Relaxed crystal structures

Li2AgAl (Fm-3m), relaxed in r2SCAN:
{"group": "Fm-3m", "cell": {"a": 6.229}, "sites": [["Al", "4a", 0, 0, 0], ["Ag", "4b", 0.5, 0.5, 0.5], ["Li", "8c", 0.25, 0.25, 0.25]]}

LiAu2Al (Fm-3m), relaxed in r2SCAN:
{"group": "Fm-3m", "cell": {"a": 6.237}, "sites": [["Al", "4a", 0, 0, 0], ["Li", "4b", 0.5, 0.5, 0.5], ["Au", "8c", 0.25, 0.25, 0.25]]}

Au2AgAl (Fm-3m), relaxed in r2SCAN:
{"group": "Fm-3m", "cell": {"a": 6.44}, "sites": [["Al", "4a", 0, 0, 0], ["Ag", "4b", 0.5, 0.5, 0.5], ["Au", "8c", 0.25, 0.25, 0.25]]}

PdCuAl2 (Fm-3m), relaxed in r2SCANh:
{"group": "Fm-3m", "cell": {"a": 6.008}, "sites": [["Cu", "4a", 0, 0, 0], ["Pd", "4b", 0.5, 0.5, 0.5], ["Al", "8c", 0.25, 0.25, 0.25]]}
